Relaxed surfaces of RbAt (Pm-3m)

Miller indices refer to the conventional cell with roughly a = 4.5 Å. A slab's termination, or an adsorbate's site, needn't be the most stable one. Unless it was free, the lattice is the bulk crystal's, which may come from another functional.

A (110) slab (5 At and 5 Rb atoms), relaxed in r2SCAN+rVV10:
10
Lattice="4.4793 0 0 0 6.3346 0 0 0 28.5692" pbc="T T F"
At 2.24 3.167 7.905
Rb 0 0 8.037
At 2.24 0 11.127
Rb 0 3.167 11.084
Rb 0 0 14.285
At 2.24 3.167 14.285
At 2.24 0 17.442
Rb 0 3.167 17.485
Rb 0 0 20.532
At 2.24 3.167 20.664

A (321) slab (13 At and 13 Rb atoms), relaxed in r2SCAN+rVV10:
26
Lattice="7.7583 0 0 2.5861 9.6763 0 0 0 30.2656" pbc="T T F"
At 9.44 8.98 7.885
Rb 5.557 8.919 8.024
At 6.518 5.5 9.114
Rb 2.615 5.595 9.237
At 3.708 2.092 10.242
Rb 7.582 2.05 10.322
Rb 7.811 8.274 11.531
At 3.934 8.277 11.584
Rb 5.185 4.843 12.734
At 1.299 4.83 12.769
Rb 2.571 1.382 13.907
At 6.426 1.387 13.897
Rb 2.586 7.603 15.133
At 6.465 7.603 15.133
At 3.918 4.143 16.368
Rb 7.774 4.148 16.359
At 1.288 0.699 17.497
Rb 5.16 0.687 17.531
Rb 5.12 6.931 18.735
At 8.996 6.929 18.682
Rb 2.762 3.48 19.944
At 6.636 3.437 20.023
Rb 10.315 9.611 21.028
At 3.827 0.03 21.152
Rb 7.374 6.287 22.242
At 3.49 6.226 22.381

A (211) slab (18 At and 18 Rb atoms), relaxed in r2SCAN+rVV10:
36
Lattice="7.7583 0 0 0 12.6692 0 0 0 32.3578" pbc="T T F"
At 1.856 12.653 7.839
Rb 5.732 12.659 8.003
At 6.558 3.164 9.716
Rb 2.665 3.063 9.815
At 6.575 9.497 9.755
Rb 2.676 9.599 9.844
At 3.651 6.33 11.471
Rb 7.531 6.324 11.572
Rb 0.114 12.666 11.63
At 4.003 12.667 11.668
At 1.281 3.149 13.428
Rb 5.173 3.162 13.412
Rb 5.2 9.511 13.442
At 1.32 9.519 13.481
Rb 2.548 6.326 15.208
At 6.413 6.342 15.208
Rb 2.613 0.005 15.295
At 6.487 12.659 15.3
At 3.857 3.177 17.058
Rb 7.732 3.163 17.063
Rb 0.038 9.51 17.149
At 3.932 9.495 17.15
At 1.305 0.018 18.93
Rb 5.172 0.005 18.946
At 1.266 6.318 18.877
Rb 5.144 6.326 18.916
Rb 2.472 3.17 20.728
At 6.341 3.17 20.689
Rb 2.813 9.513 20.785
At 6.693 9.507 20.887
Rb 7.68 0.105 22.543
Rb 7.669 6.237 22.514
At 3.786 0.003 22.641
At 3.769 6.339 22.603
Rb 4.612 3.178 24.355
At 0.73 3.183 24.519

A (221) slab (20 At and 20 Rb atoms), relaxed in r2SCAN+rVV10:
40
Lattice="10.0159 0 0 -4.0064 12.0191 0 0 0 30.8308" pbc="T T F"
Rb -3.947 12.011 8.12
At 0.898 3.479 8.603
At -1.12 9.788 8.641
Rb 1.691 7.177 9.355
Rb 3.955 1.36 9.528
At 3.066 11.02 9.945
At 4.951 5.008 10.106
Rb 8.033 2.838 10.985
Rb 6.106 8.551 10.962
At 0.972 0.329 11.759
At -0.98 6.347 11.795
Rb 2.012 4.009 12.392
Rb 0.002 10.014 12.384
At 5.044 1.641 13.137
At 3.012 7.723 13.091
Rb 5.982 5.349 13.908
Rb 4.009 11.337 13.903
At 9 2.999 14.723
At 7.003 9.012 14.701
Rb 1.993 0.659 15.416
Rb 0.01 6.686 15.415
At 3.019 4.346 16.108
At 1.01 10.352 16.13
Rb 6.037 1.996 16.923
Rb 4.004 8.027 16.928
At 6.975 5.704 17.694
At 5.001 11.641 17.74
Rb -0.009 3.336 18.439
Rb -2.005 9.35 18.447
At 2.983 0.998 19.036
At 1.031 7.016 19.072
Rb 3.987 4.507 19.846
Rb 1.907 10.813 19.869
At 7.068 2.337 20.725
At 4.947 8.344 20.886
Rb -1.952 5.985 21.303
Rb 0.312 0.168 21.476
At 1.105 3.866 22.228
At -0.883 9.576 22.19
Rb 1.944 7.353 22.711

A (111) slab (12 At and 12 Rb atoms), relaxed in r2SCAN+rVV10:
24
Lattice="6.3346 0 0 0 10.9719 0 0 0 31.4166" pbc="T T F"
Rb 0 0.042 8.154
At 3.167 9.344 8.981
At 0 3.518 9.14
Rb 0 7.117 10.443
Rb 3.167 2.014 10.617
At 0 10.899 11.844
At 3.167 5.557 11.857
Rb 0 3.659 13.114
Rb 3.167 9.147 13.095
At 3.167 1.839 14.421
At 0 7.303 14.416
Rb 3.167 5.517 15.698
Rb 0 10.941 15.718
At 0 3.647 16.995
At 3.167 9.155 17.001
Rb 3.167 1.827 18.303
Rb 0 7.311 18.322
At 3.167 5.559 19.573
At 0 10.901 19.56
Rb 0 3.472 20.8
Rb 3.167 9.34 20.974
At 3.167 1.968 22.277
At 0 7.113 22.436
Rb 3.167 5.444 23.263

A (210) slab (16 At and 16 Rb atoms), relaxed in r2SCAN+rVV10:
32
Lattice="8.9585 0 0 0 10.0159 0 0 0 31.9255" pbc="T T F"
At 2.24 9.487 8.064
Rb 0.099 2.251 9.117
Rb 4.38 2.251 9.117
At 2.24 5.027 9.995
At 6.719 5.058 9.958
Rb 0.112 7.946 10.838
Rb 4.367 7.946 10.838
At 6.719 0.833 11.647
At 2.24 1.076 12.139
Rb 4.483 4.059 12.974
Rb 8.955 4.059 12.974
At 2.24 7.018 13.955
At 6.719 7.046 13.955
Rb 0.001 9.992 14.96
Rb 4.478 9.992 14.96
At 6.719 2.933 15.825
At 2.24 3.076 16.1
Rb 4.48 6.033 16.966
Rb 8.957 6.033 16.966
At 2.24 8.979 17.97
At 6.719 9.007 17.97
Rb 0.003 1.951 18.952
Rb 4.476 1.951 18.952
At 6.719 4.933 19.786
At 2.24 5.176 20.278
Rb 4.592 8.079 21.087
Rb 8.846 8.079 21.087
At 6.719 0.983 21.93
At 2.24 0.952 21.967
Rb 4.578 3.758 22.809
Rb 8.86 3.758 22.809
At 6.719 6.538 23.862

A (100) slab (6 At and 6 Rb atoms), relaxed in r2SCAN+rVV10:
12
Lattice="6.3346 0 0 0 6.3346 0 0 0 29.3378" pbc="T T F"
Rb 0 0 8.497
At 3.167 0 10.189
At 0 3.167 10.189
Rb 3.167 3.167 12.264
Rb 0 0 12.571
At 3.167 0 14.669
At 0 3.167 14.669
Rb 3.167 3.167 16.766
Rb 0 0 17.074
At 3.167 0 19.149
At 0 3.167 19.149
Rb 3.167 3.167 20.841

A (321) slab (26 At and 26 Rb atoms), relaxed in r2SCAN+rVV10:
52
Lattice="7.7583 0 0 -2.5861 19.3526 0 0 0 31.4627" pbc="T T F"
At 4.356 18.634 7.874
Rb 0.468 18.579 8.002
At 6.728 5.518 9.081
At 1.44 15.188 9.134
Rb 2.836 5.492 9.206
Rb 5.305 15.253 9.261
Rb -0.108 2.049 10.31
At 3.793 2.055 10.251
At -1.329 11.765 10.32
Rb 2.544 11.821 10.453
At 3.639 8.328 11.416
Rb -0.249 8.292 11.478
At -1.192 17.947 11.606
Rb 2.684 17.941 11.559
At 1.303 4.802 12.738
Rb 5.186 4.822 12.69
Rb 0.038 14.512 12.777
At 3.92 14.521 12.816
Rb 2.588 1.377 13.925
At 6.452 1.368 13.909
Rb 5.16 11.069 13.923
At 1.267 11.073 13.962
Rb 2.537 7.598 15.054
At 6.404 7.605 15.05
At 1.313 17.278 15.171
Rb 5.2 17.284 15.177
Rb -0.028 4.142 16.286
At 3.859 4.148 16.292
At -1.231 13.821 16.413
Rb 2.635 13.828 16.409
Rb 5.171 0.697 17.538
Rb 0.012 10.357 17.54
At 3.905 10.353 17.501
At 1.306 0.705 17.554
At 1.252 6.905 18.647
Rb 5.135 6.914 18.686
At 3.869 16.624 18.725
Rb -0.014 16.604 18.773
Rb 2.489 3.485 19.904
At 6.365 3.479 19.857
At 1.533 13.098 20.047
Rb 5.421 13.134 19.985
Rb 2.628 9.605 21.01
At -1.257 9.662 21.142
Rb 0.108 0.025 21.152
At 3.965 0.019 21.212
Rb -0.133 6.173 22.202
At 3.732 6.238 22.329
Rb 2.337 15.934 22.257
At -1.556 15.908 22.382
Rb 4.705 2.847 23.461
At 0.816 2.792 23.589

A (211) slab (9 At and 9 Rb atoms), relaxed in r2SCAN+rVV10:
18
Lattice="6.3346 0 0 0 7.7583 0 0 0 30.5292" pbc="T T F"
At 0 4.177 7.902
Rb 0 0.281 8.029
At 3.167 1.175 9.704
Rb 3.167 5.031 9.763
Rb 0 2.619 11.601
At 0 6.494 11.646
At 3.167 3.852 13.419
Rb 3.167 7.743 13.426
At 0 1.293 15.265
Rb 0 5.172 15.265
Rb 3.167 2.602 17.104
At 3.167 6.492 17.11
At 0 3.85 18.883
Rb 0 7.726 18.929
At 3.167 1.411 20.825
Rb 3.167 5.313 20.767
Rb 0 2.306 22.5
At 0 6.167 22.627

A (111) slab (12 At and 12 Rb atoms), relaxed in r2SCAN+rVV10:
24
Lattice="6.3346 0 0 0 10.9719 0 0 0 31.4166" pbc="T T F"
At 0 0.006 7.969
Rb 3.167 9.456 9.045
Rb 0 3.424 9.26
At 0 7.081 10.348
At 3.167 2.043 10.585
Rb 0 10.924 11.731
Rb 3.167 5.528 11.982
At 3.167 9.16 13.003
At 0 3.642 13.202
Rb 3.167 1.828 14.406
Rb 0 7.31 14.377
At 0 10.903 15.648
At 3.167 5.555 15.769
Rb 0 3.658 17.01
Rb 3.167 9.148 17.04
At 3.167 1.844 18.215
At 0 7.298 18.414
Rb 0 10.93 19.434
Rb 3.167 5.534 19.686
At 0 3.443 20.831
At 3.167 9.377 21.069
Rb 3.167 2.062 22.156
Rb 0 7.002 22.372
At 3.167 5.48 23.448

A (210) slab (16 At and 16 Rb atoms), relaxed in r2SCAN+rVV10:
32
Lattice="8.9585 0 0 0 10.0159 0 0 0 31.9255" pbc="T T F"
Rb 0 0.577 8.222
At 2.247 3.281 8.971
At 6.712 3.281 8.971
Rb 4.479 5.994 10.123
Rb 0 5.915 10.194
At 2.198 8.939 10.793
At 6.76 8.939 10.793
Rb 4.479 1.912 11.702
Rb 0 2.052 11.986
At 2.255 5.026 13.07
At 6.704 5.026 13.07
Rb 0 8.03 13.961
Rb 4.479 8.037 13.965
At 2.247 0.973 14.884
At 6.711 0.973 14.884
Rb 4.479 3.981 15.939
Rb 0 4.031 15.987
At 2.232 7.04 17.041
At 6.727 7.04 17.041
Rb 0 9.992 17.961
Rb 4.479 9.998 17.965
At 2.224 2.987 18.856
At 6.734 2.987 18.856
Rb 4.479 5.96 19.939
Rb 0 6.101 20.223
At 2.281 9.089 21.133
At 6.678 9.089 21.133
Rb 4.479 2.098 21.732
Rb 0 2.018 21.802
At 2.232 4.731 22.954
At 6.726 4.731 22.954
Rb 4.479 7.435 23.703

A (110) slab (7 At and 7 Rb atoms), relaxed in r2SCAN+rVV10 with the first 2 atoms held:
14
Lattice="4.4793 0 0 0 6.3346 0 0 0 34.9039" pbc="T T F"
At 2.24 0 17.452
Rb 0 3.167 17.452
At 2.24 3.167 7.905
Rb 0 0 8.037
At 2.24 0 11.127
Rb 0 3.167 11.084
Rb 0 0 14.285
At 2.24 3.167 14.285
Rb 0 0 20.619
At 2.24 3.167 20.619
At 2.24 0 23.777
Rb 0 3.167 23.82
Rb 0 0 26.867
At 2.24 3.167 26.999

A (321) slab (18 At and 18 Rb atoms), relaxed in r2SCAN+rVV10 with the first 12 atoms held:
36
Lattice="7.7583 0 0 2.5861 9.6763 0 0 0 36.2512" pbc="T T F"
Rb 2.586 7.603 15.133
At 6.465 7.603 15.133
At 3.879 4.147 16.33
Rb 7.758 4.147 16.33
At 1.293 0.691 17.527
Rb 5.172 0.691 17.527
Rb 5.172 6.912 18.724
At 9.051 6.912 18.724
Rb 2.586 3.456 19.921
At 6.465 3.456 19.921
Rb 0 0 21.118
At 3.879 0 21.118
At 9.44 8.98 7.882
Rb 5.556 8.92 8.02
At 6.515 5.503 9.111
Rb 2.614 5.596 9.233
At 3.707 2.093 10.242
Rb 7.581 2.051 10.317
Rb 7.808 8.275 11.529
At 3.933 8.278 11.584
Rb 5.179 4.843 12.731
At 9.049 4.833 12.76
Rb 2.569 1.384 13.908
At 6.427 1.385 13.897
Rb 7.776 6.219 22.343
At 3.917 6.218 22.354
At 1.295 2.77 23.491
Rb 5.165 2.76 23.521
Rb 5.122 9.004 24.723
At 8.998 9.001 24.667
Rb 2.764 5.552 25.934
At 6.637 5.51 26.009
Rb 7.73 2.006 27.018
At 3.829 2.1 27.14
Rb 7.374 8.359 28.232
At 3.491 8.299 28.369

A (321) slab (36 At and 36 Rb atoms), relaxed in r2SCAN+rVV10 with the first 20 atoms held:
72
Lattice="7.7583 0 0 -2.5861 19.3526 0 0 0 37.4484" pbc="T T F"
Rb 0 4.147 16.33
At 3.879 4.147 16.33
At -1.293 13.823 16.33
Rb 2.586 13.823 16.33
At 1.293 0.691 17.527
Rb 5.172 0.691 17.527
Rb 0 10.367 17.527
At 3.879 10.367 17.527
At 1.293 6.912 18.724
Rb 5.172 6.912 18.724
Rb 0 16.588 18.724
At 3.879 16.588 18.724
Rb 2.586 3.456 19.921
At 6.465 3.456 19.921
At 1.293 13.132 19.921
Rb 5.172 13.132 19.921
Rb 0 0 21.118
At 3.879 0 21.118
At -1.293 9.676 21.118
Rb 2.586 9.676 21.118
At 4.369 18.644 7.87
Rb 0.478 18.587 7.993
At 6.743 5.523 9.103
At 1.438 15.187 9.096
Rb 2.849 5.499 9.223
Rb 5.309 15.251 9.231
Rb -0.096 2.056 10.314
At 3.801 2.062 10.25
At -1.328 11.756 10.307
Rb 2.543 11.812 10.429
At 3.648 8.326 11.439
Rb -0.242 8.292 11.501
Rb 2.693 17.945 11.537
At -1.18 17.948 11.595
Rb 5.2 4.825 12.712
Rb 0.026 14.509 12.738
At 1.32 4.806 12.77
At 3.901 14.523 12.763
Rb 2.591 1.379 13.925
At 6.451 1.376 13.902
At 1.264 11.065 13.948
Rb 5.15 11.07 13.917
Rb 2.544 7.601 15.098
At 6.41 7.607 15.085
Rb 5.205 17.28 15.15
At 1.331 17.275 15.157
Rb -0.033 6.219 22.299
At 3.841 6.225 22.292
At -1.237 15.892 22.363
Rb 2.629 15.899 22.351
At 1.307 2.771 23.546
Rb 5.168 2.768 23.523
Rb 0.022 12.429 23.531
At 3.908 12.435 23.5
At 1.271 8.977 24.685
Rb 5.146 8.991 24.71
Rb -0.028 18.674 24.737
At 3.852 18.694 24.679
Rb 2.479 5.555 25.912
At 6.352 5.552 25.854
Rb 5.414 15.207 25.948
At 1.524 15.173 26.009
Rb 2.629 11.687 27.019
Rb 0.096 2.091 27.134
At -1.258 11.743 27.142
At 3.958 2.085 27.198
Rb -0.137 8.248 28.217
Rb 2.323 18.001 28.226
At -1.571 17.977 28.346
At 3.734 8.313 28.352
Rb 4.694 4.913 29.455
At 0.803 4.855 29.578
